Relaxed crystal structures

Ge4Se3S (Pmn21), relaxed in r2SCANh:
{"group": "Pmn2_1", "cell": {"a": 11.252, "b": 5.748, "c": 5.733}, "sites": [["Ge", "2a", 0, 0.2073, 0], ["Ge", "2a", 0, 0.7803, 0.5244], ["Ge", "4b", 0.2493, 0.7208, 0.0046], ["Se", "2a", 0, 0.2223, 0.4537], ["Se", "4b", 0.25, 0.2746, 0.952], ["S", "2a", 0, 0.7918, 0.9475]]}

Ba8Se5S2 (I4/mmm), relaxed in r2SCANh:
{"group": "I4/mmm", "cell": {"a": 9.309, "c": 13.17}, "sites": [["Ba", "4e", 0, 0, 0.2495], ["Ba", "8h", 0.2492, 0.2492, 0], ["Ba", "4d", 0, 0.5, 0.25], ["Se", "2b", 0, 0, 0.5], ["Se", "8f", 0.25, 0.25, 0.25], ["S", "4c", 0, 0.5, 0]]}

Sr8Se5S2 (I4/mmm), relaxed in r2SCANh:
{"group": "I4/mmm", "cell": {"a": 8.77, "c": 12.404}, "sites": [["Sr", "4e", 0, 0, 0.2486], ["Sr", "8h", 0.2482, 0.2482, 0], ["Sr", "4d", 0, 0.5, 0.25], ["Se", "2b", 0, 0, 0.5], ["Se", "8f", 0.25, 0.25, 0.25], ["S", "4c", 0, 0.5, 0]]}

Sr27Se20S6 (Fm-3m), relaxed in r2SCANh:
{"group": "Fm-3m", "cell": {"a": 18.666}, "sites": [["Sr", "24e", 0.1685, 0, 0], ["Sr", "32f", 0.1665, 0.1665, 0.1665], ["Sr", "48i", 0.5, 0.1641, 0.1641], ["Sr", "4b", 0.5, 0.5, 0.5], ["Se", "48h", 0, 0.1673, 0.1673], ["Se", "32f", 0.3338, 0.3338, 0.3338], ["S", "24e", 0.3348, 0, 0]]}

Ba13Se9S3 (R3), relaxed in r2SCANh:
{"group": "R3", "cell": {"a": 16.796, "c": 11.415}, "sites": [["Ba", "3a", 0, 0, 0.5], ["Ba", "9b", 0.2275, 0.3065, 0.5058], ["Ba", "9b", 0.7688, 0.6915, 0.5089], ["Ba", "9b", 0.4602, 0.6147, 0.5092], ["Ba", "9b", 0.5398, 0.3837, 0.515], ["Se", "9b", 0.2316, 0.3071, 0.0091], ["Se", "9b", 0.7697, 0.6927, 0.0106], ["Se", "9b", 0.5397, 0.3847, 0.0066], ["S", "9b", 0.4624, 0.6163, 0.0087]]}

ZrSeS (P3m1), relaxed in r2SCANh:
{"group": "P3m1", "cell": {"a": 3.746, "c": 6.27}, "sites": [["Zr", "1a", 0, 0, 0], ["Se", "1b", "1/3", "2/3", 0.2567], ["S", "1c", "2/3", "1/3", 0.7801]]}

Ba8Se5S2 (I4/mmm), relaxed in SCAN:
{"group": "I4/mmm", "cell": {"a": 9.294, "c": 13.148}, "sites": [["Ba", "4e", 0, 0, 0.2501], ["Ba", "8h", 0.2497, 0.2497, 0], ["Ba", "4d", 0, 0.5, 0.25], ["Se", "2b", 0, 0, 0.5], ["Se", "8f", 0.25, 0.25, 0.25], ["S", "4c", 0, 0.5, 0]]}

Sr27Se20S6 (R-3m), relaxed in r2SCANh:
{"group": "R-3m", "cell": {"a": 13.191, "c": 32.303}, "sites": [["Sr", "3b", 0, 0, 0.5], ["Sr", "18g", 0.3333, 0, 0.5], ["Sr", "6c", 0, 0, 0.1667], ["Sr", "18h", 0.2212, 0.7788, 0.6133], ["Sr", "18h", 0.5537, 0.4463, 0.6128], ["Sr", "18h", 0.8871, 0.1129, 0.6127], ["S", "18f", 0.3332, 0, 0], ["Se", "6c", 0, 0, 0.3333], ["Se", "18h", 0.2221, 0.7779, 0.1101], ["Se", "18h", 0.5559, 0.4441, 0.1103], ["Se", "18h", 0.8894, 0.1106, 0.1101]]}

Sr27Se20S6 (Immm), relaxed in r2SCANh:
{"group": "Immm", "cell": {"a": 4.392, "b": 39.574, "c": 18.643}, "sites": [["Sr", "2c", 0.5, 0.5, 0], ["Sr", "4h", 0, 0.1124, 0.5], ["Sr", "4h", 0, 0.2243, 0.5], ["Sr", "4h", 0, 0.3316, 0.5], ["Sr", "4h", 0, 0.4443, 0.5], ["Sr", "4i", 0, 0, 0.1639], ["Sr", "8l", 0, 0.1133, 0.166], ["Sr", "8l", 0, 0.2205, 0.1643], ["Sr", "8l", 0, 0.3322, 0.1692], ["Sr", "8l", 0, 0.444, 0.1674], ["Se", "4g", 0, 0.1121, 0], ["S", "4g", 0, 0.2215, 0], ["Se", "4g", 0, 0.3317, 0], ["Se", "4g", 0, 0.4439, 0], ["Se", "4i", 0, 0, 0.3319], ["Se", "8l", 0, 0.1121, 0.3325], ["Se", "8l", 0, 0.2234, 0.3327], ["S", "8l", 0, 0.3328, 0.3347], ["Se", "8l", 0, 0.4435, 0.334]]}
